Relaxed crystal structures

SrRu2Si2 (Fddd), relaxed in r2SCAN:
{"group": "Fddd", "origin": 2, "cell": {"a": 6.182, "b": 10.232, "c": 12.22}, "sites": [["Sr", "8a", 0.125, 0.125, 0.125], ["Ru", "16g", 0.125, 0.125, 0.502], ["Si", "16f", 0.125, 0.4471, 0.125]]}
